Relaxed structures from a DFT study of these cases:
- Ge in place of one Ru atom in the top plane of the Al/Ru-terminated RuAl(110) surface
- Ge in place of one Ru atom 2.1 Å below the Al/Ru-terminated RuAl(110) surface
- Ge in place of one Ru atom 4.2 Å below the Al/Ru-terminated RuAl(110) surface

They can include metastable forms, forms that only their symmetry keeps from distorting, and reference structures, such as a clean host or a free molecule. Many lattices were held, and may come from another functional. Learned potentials proposed many of the starting structures, and made any amorphous part.

A slab (36 Al, 1 Ge and 35 Ru atoms), relaxed in rev-vdW-DF2 with the first 24 atoms held:
72
Lattice="8.9748 0 0 -2.9916 8.4615 0 0 0 24.1" pbc="T T F"
Ru 4.487 0 5.5
Al 1.994 0.705 5.5
Ru -0.499 1.41 5.5
Al 5.983 2.115 5.5
Ru 3.49 2.821 5.5
Al 0.997 3.526 5.5
Ru -1.496 4.231 5.5
Al 4.986 4.936 5.5
Ru 2.493 5.641 5.5
Al 0 6.346 5.5
Ru -2.493 7.051 5.5
Al 3.989 7.756 5.5
Al 0 0 7.615
Ru 6.482 0.705 7.615
Al 3.989 1.41 7.615
Ru 1.496 2.115 7.615
Al -0.997 2.821 7.615
Ru 5.485 3.526 7.615
Al 2.992 4.231 7.615
Ru 0.499 4.936 7.615
Al -1.994 5.641 7.615
Ru 4.487 6.346 7.615
Al 1.994 7.051 7.615
Ru -0.499 7.756 7.615
Al 1.994 0.705 9.697
Ru -0.5 1.413 9.725
Al 5.982 2.118 9.713
Ru 3.491 2.822 9.724
Al 0.998 3.528 9.717
Ru -1.496 4.23 9.721
Al 4.986 4.936 9.709
Ru 2.493 5.643 9.721
Al -0.001 6.344 9.717
Ru 6.48 7.05 9.724
Al 3.99 7.754 9.713
Ru 1.497 8.46 9.725
Ru 6.482 0.706 11.819
Al 3.998 1.421 11.847
Ru 1.499 2.09 11.822
Al -1 2.827 11.843
Ru 5.486 3.538 11.826
Al 2.988 4.229 11.846
Ru 0.499 4.936 11.837
Al -1.99 5.644 11.846
Ru 4.486 6.335 11.826
Al 1.998 7.046 11.843
Ru -0.502 7.782 11.822
Al 5.974 8.452 11.847
Ru -0.496 1.418 13.939
Al 5.98 2.118 13.913
Al 1.014 3.484 13.872
Al -0.017 6.389 13.872
Al 3.992 7.755 13.913
Ru 1.493 8.455 13.939
Al 1.994 0.706 13.998
Ru 3.484 2.827 13.951
Ru -1.455 4.248 13.994
Al 4.986 4.937 13.95
Ru 2.452 5.625 13.994
Ru -2.487 7.046 13.951
Ru 6.482 0.706 16.024
Al 7.924 2.734 16.045
Ru 5.504 3.455 16.039
Ru 4.469 6.419 16.039
Al 2.049 7.14 16.044
Al 0.048 0.04 16.065
Al 3.942 1.372 16.063
Ru 1.472 2.25 16.075
Al 3.147 4.244 16.067
Al 6.826 5.63 16.067
Ru -0.474 7.624 16.075
Ge 0.499 4.937 16.209

A slab (36 Al, 1 Ge and 35 Ru atoms), relaxed in rev-vdW-DF2 with the first 24 atoms held:
72
Lattice="8.9748 0 0 -2.9916 8.4615 0 0 0 24.1" pbc="T T F"
Ru 4.487 0 5.5
Al 1.994 0.705 5.5
Ru -0.499 1.41 5.5
Al 5.983 2.115 5.5
Ru 3.49 2.821 5.5
Al 0.997 3.526 5.5
Ru -1.496 4.231 5.5
Al 4.986 4.936 5.5
Ru 2.493 5.641 5.5
Al 0 6.346 5.5
Ru -2.493 7.051 5.5
Al 3.989 7.756 5.5
Al 0 0 7.615
Ru 6.482 0.705 7.615
Al 3.989 1.41 7.615
Ru 1.496 2.115 7.615
Al -0.997 2.821 7.615
Ru 5.485 3.526 7.615
Al 2.992 4.231 7.615
Ru 0.499 4.936 7.615
Al -1.994 5.641 7.615
Ru 4.487 6.346 7.615
Al 1.994 7.051 7.615
Ru -0.499 7.756 7.615
Ru 4.48 0.022 9.71
Al 1.983 0.698 9.715
Ru -0.498 1.41 9.721
Al 5.994 2.123 9.715
Ru 3.497 2.799 9.709
Al 1.001 3.527 9.711
Ru -1.486 4.235 9.726
Al 4.987 4.932 9.71
Ru 2.493 5.642 9.73
Al 0 6.351 9.71
Ru 6.473 7.048 9.726
Al 3.986 7.756 9.711
Al 0.005 0.009 11.843
Ru 6.48 0.695 11.831
Ru 1.499 2.126 11.831
Al 7.974 2.812 11.843
Ru 5.478 3.531 11.832
Al 3.008 4.192 11.77
Al -1.993 5.642 11.842
Ru 4.472 6.341 11.85
Al 1.98 7.09 11.771
Ru -0.49 7.752 11.831
Al 3.989 1.411 11.882
Ru 0.516 4.942 11.85
Al 2.009 0.698 13.921
Al 5.97 2.123 13.921
Al 0.968 3.425 13.938
Al 5.113 4.879 13.935
Al -0.126 6.404 13.935
Al 4.019 7.857 13.937
Ru -0.498 1.41 13.968
Ru 3.463 2.908 13.965
Ru -1.433 4.235 13.953
Ru 6.421 7.048 13.953
Ru 1.524 8.376 13.964
Ge 2.493 5.64 14.142
Ru 0.753 5.046 15.909
Ru 4.234 6.236 15.909
Ru 6.498 0.814 16.044
Al 3.99 1.411 16.031
Ru 1.481 2.007 16.045
Al -0.887 2.934 16.096
Ru 5.543 3.49 16.058
Al -1.994 5.641 16.062
Ru -0.556 7.793 16.058
Al 5.875 8.349 16.096
Al 3.051 3.981 16.383
Al 1.936 7.302 16.381

A slab (36 Al, 1 Ge and 35 Ru atoms), relaxed in rev-vdW-DF2 with the first 24 atoms held:
72
Lattice="8.9748 0 0 -2.9916 8.4615 0 0 0 24.1" pbc="T T F"
Ru 4.487 0 5.5
Al 1.994 0.705 5.5
Ru -0.499 1.41 5.5
Al 5.983 2.115 5.5
Ru 3.49 2.821 5.5
Al 0.997 3.526 5.5
Ru -1.496 4.231 5.5
Al 4.986 4.936 5.5
Ru 2.493 5.641 5.5
Al 0 6.346 5.5
Ru -2.493 7.051 5.5
Al 3.989 7.756 5.5
Al 0 0 7.615
Ru 6.482 0.705 7.615
Al 3.989 1.41 7.615
Ru 1.496 2.115 7.615
Al -0.997 2.821 7.615
Ru 5.485 3.526 7.615
Al 2.992 4.231 7.615
Ru 0.499 4.936 7.615
Al -1.994 5.641 7.615
Ru 4.487 6.346 7.615
Al 1.994 7.051 7.615
Ru -0.499 7.756 7.615
Al 5.966 2.164 9.647
Al 4.007 7.708 9.647
Al 1.995 0.705 9.716
Ru 3.498 2.82 9.725
Al 0.999 3.529 9.71
Ru 7.475 4.224 9.728
Al 4.986 4.936 9.735
Ru 2.497 5.648 9.728
Al -0.002 6.343 9.71
Ru 6.475 7.053 9.725
Ru 4.519 0.012 9.76
Ru 8.445 1.398 9.76
Al 3.857 1.46 11.84
Ru 1.447 2.126 11.834
Al -0.96 2.923 11.846
Al 2.995 4.23 11.848
Ru 0.498 4.936 11.848
Al 6.976 5.642 11.848
Al 1.955 6.948 11.846
Ru -0.45 7.746 11.834
Al -2.86 8.412 11.84
Ru 5.497 3.475 11.859
Ru 4.474 6.398 11.859
Ge 6.482 0.704 11.959
Ru 4.579 0.038 13.876
Al 1.995 0.705 13.936
Ru 8.386 1.373 13.877
Ru 3.484 2.822 13.956
Al 0.982 3.503 13.956
Ru -1.492 4.241 13.96
Al 4.986 4.936 13.978
Ru 2.49 5.631 13.96
Al 0.016 6.369 13.956
Ru -2.486 7.05 13.956
Al 5.946 2.232 14.103
Al 4.027 7.64 14.104
Ru 1.479 2.097 16.034
Ru 0.499 4.936 16.046
Ru -0.482 7.775 16.034
Ru 6.482 0.705 16.064
Al 3.992 1.418 16.062
Al -0.994 2.813 16.062
Ru 5.48 3.573 16.133
Al 2.967 4.207 16.08
Al -1.97 5.665 16.08
Ru 4.492 6.298 16.134
Al 1.991 7.059 16.062
Al 5.98 8.454 16.063
